Relaxed structures: Pm-3m SrMg(111) on P63/mmc V2AlC(0001)

1 cell of SrMg(111) on 4 of V2AlC(0001), with [1-10] along [11-20]; the film is strained by −2.5% and −2.5% in the plane and +0.9% along its normal. The learned potential PET-MAD placed the film on the substrate, for up to three pairs of terminations. DFT then relaxed up to 6 Å on each side of the interface, with the rest of the substrate held and the rest of the film rigid, and the same atoms of each slab alone.

The interface (8 Al, 8 C, 5 Mg, 5 Sr and 16 V atoms), relaxed in r2SCAN+rVV10:
42
Lattice="5.7595 0 0 -2.8797 4.9878 0 0 0 38.4" pbc="T T F"
Al 0.002 1.667 7.157
Al 2.881 1.667 7.157
Al -1.438 4.161 7.157
Al 1.441 4.161 7.157
V 1.441 0.833 9.362
V 4.32 0.833 9.362
V 0.001 3.327 9.362
V 2.881 3.327 9.362
C 0 0.004 10.485
C 2.88 0.004 10.485
C -1.44 2.497 10.485
C 1.44 2.497 10.485
V 0 1.665 11.617
V 2.88 1.665 11.617
V -1.44 4.159 11.617
V 1.44 4.159 11.617
Al 1.44 0.831 13.766
Al 4.32 0.831 13.766
Al 0 3.325 13.766
Al 2.88 3.325 13.766
V -0.007 1.656 15.918
V 2.882 1.659 15.918
V -1.442 4.155 15.929
V 1.44 4.162 15.918
C 1.441 2.491 17.033
C 4.32 2.49 17.073
C 0 4.984 17.073
C 2.88 4.985 17.078
V 1.443 0.847 18.148
V 4.321 0.827 18.147
V 0.022 3.308 18.146
V 2.866 3.309 18.149
Mg -1.441 4.154 20.399
Mg 1.454 2.481 20.572
Sr 4.327 0.823 21.352
Sr -1.445 4.143 23.821
Mg 4.322 0.811 25.202
Sr 1.448 2.469 26.203
Mg -1.427 4.132 27.573
Sr 4.328 0.804 28.696
Mg 1.448 2.468 29.692
Sr -1.434 4.129 31.183

The slab of P63/mmc V2AlC(0001) alone (8 Al, 8 C and 16 V atoms), relaxed in r2SCAN+rVV10:
32
Lattice="5.7595 0 0 -2.8797 4.9878 0 0 0 24" pbc="T T F"
Al 0.002 1.667 6.516
Al 2.881 1.667 6.516
Al -1.438 4.161 6.516
Al 1.441 4.161 6.516
V 1.441 0.833 8.721
V 4.32 0.833 8.721
V 0.001 3.327 8.721
V 2.881 3.327 8.721
C 0 0.004 9.844
C 2.88 0.004 9.844
C -1.44 2.497 9.844
C 1.44 2.497 9.844
V 0 1.665 10.976
V 2.88 1.665 10.976
V -1.44 4.159 10.976
V 1.44 4.159 10.976
Al 1.44 0.831 13.125
Al 4.32 0.831 13.125
Al 0 3.325 13.125
Al 2.88 3.325 13.125
V -0.001 1.662 15.289
V 2.879 1.662 15.289
V -1.441 4.156 15.289
V 1.439 4.156 15.289
C -1.439 2.492 16.44
C 1.441 2.492 16.44
C -2.879 4.986 16.44
C 0.001 4.986 16.44
V 1.442 0.829 17.482
V 4.322 0.829 17.482
V 0.002 3.323 17.482
V 2.882 3.323 17.482

The strained slab of Pm-3m SrMg(111) alone (5 Mg and 5 Sr atoms), relaxed in r2SCAN+rVV10:
10
Lattice="5.7595 0 0 -2.8797 4.9878 0 0 0 24" pbc="T T F"
Mg -1.429 4.125 6.765
Sr 4.323 0.804 7.534
Mg 1.441 2.468 8.544
Sr -1.438 4.128 10.034
Mg 4.32 0.803 11.144
Sr 1.44 2.465 12.316
Mg -1.435 4.127 13.686
Sr 4.32 0.799 14.809
Mg 1.44 2.464 15.805
Sr -1.442 4.125 17.296

The interface (8 Al, 8 C, 5 Mg, 5 Sr and 16 V atoms), relaxed in r2SCAN+rVV10:
42
Lattice="5.7595 0 0 -2.8797 4.9878 0 0 0 38.4" pbc="T T F"
Al 0.002 1.667 7.374
Al 2.881 1.667 7.374
Al -1.438 4.161 7.374
Al 1.441 4.161 7.374
V 1.441 0.833 9.579
V 4.32 0.833 9.579
V 0.001 3.327 9.579
V 2.881 3.327 9.579
C 0 0.004 10.702
C 2.88 0.004 10.702
C -1.44 2.497 10.702
C 1.44 2.497 10.702
V 0 1.665 11.834
V 2.88 1.665 11.834
V -1.44 4.159 11.834
V 1.44 4.159 11.834
Al 1.44 0.831 13.983
Al 4.32 0.831 13.983
Al 0 3.325 13.983
Al 2.88 3.325 13.983
V -0.014 1.656 16.139
V 2.889 1.658 16.137
V -1.439 4.157 16.142
V 1.439 4.173 16.139
C 1.44 2.494 17.248
C 2.889 0.004 17.289
C 5.752 0.005 17.289
C 4.322 2.485 17.288
V 1.443 0.842 18.34
V 0.015 3.317 18.343
V 2.873 3.317 18.34
V 4.318 0.833 18.438
Mg 1.456 2.488 20.823
Sr -1.429 4.153 21.073
Sr 4.331 0.827 22.818
Mg -1.44 4.158 24.412
Sr 1.447 2.492 25.154
Mg 4.33 0.828 26.526
Sr -1.429 4.149 27.683
Mg 1.456 2.488 29.113
Sr 4.335 0.826 30.164
Mg -1.425 4.151 31.001

The strained slab of Pm-3m SrMg(111) alone (5 Mg and 5 Sr atoms), relaxed in r2SCAN+rVV10:
10
Lattice="5.7595 0 0 -2.8797 4.9878 0 0 0 24" pbc="T T F"
Sr -1.433 4.151 6.677
Mg 1.438 2.494 8.187
Sr 4.328 0.826 9.228
Mg -1.425 4.148 10.282
Sr 1.448 2.491 11.71
Mg 4.328 0.83 12.849
Sr -1.431 4.152 14.006
Mg 1.454 2.49 15.435
Sr 4.333 0.829 16.487
Mg -1.427 4.154 17.324

The interface (8 Al, 8 C, 5 Mg, 5 Sr and 16 V atoms), relaxed in r2SCAN+rVV10:
42
Lattice="5.7595 0 0 -2.8797 4.9878 0 0 0 38.4" pbc="T T F"
V -0.001 1.661 7.326
V 2.879 1.661 7.326
V -1.441 4.155 7.326
V 1.439 4.155 7.326
C -1.44 2.493 8.39
C 1.44 2.493 8.39
C -2.879 4.987 8.39
C 0 4.987 8.39
V 1.442 0.831 9.525
V 4.322 0.831 9.525
V 0.002 3.325 9.525
V 2.882 3.325 9.525
Al 0 1.663 11.676
Al 2.88 1.663 11.676
Al -1.44 4.157 11.676
Al 1.44 4.157 11.676
V 1.442 0.83 13.821
V 4.321 0.833 13.824
V -0.001 3.323 13.824
V 2.883 3.323 13.824
C 1.441 2.492 14.949
C -2.878 4.987 14.949
C 0.001 4.987 14.948
C -1.439 2.493 14.961
V 0.008 1.658 16.076
V 2.874 1.656 16.075
V -1.437 4.165 16.075
V 1.442 4.155 16.063
Al 4.321 0.834 18.201
Al -0.002 3.323 18.201
Al 2.885 3.322 18.192
Al 1.438 0.832 18.328
Mg 1.446 4.153 20.506
Sr 4.314 2.497 21.213
Mg 1.401 0.854 22.338
Sr 1.441 4.156 23.908
Mg -1.427 2.486 24.958
Sr 1.435 0.835 26.144
Mg 1.437 4.165 27.514
Sr 4.317 2.497 28.637
Mg 1.436 0.834 29.633
Sr 1.436 4.157 31.124
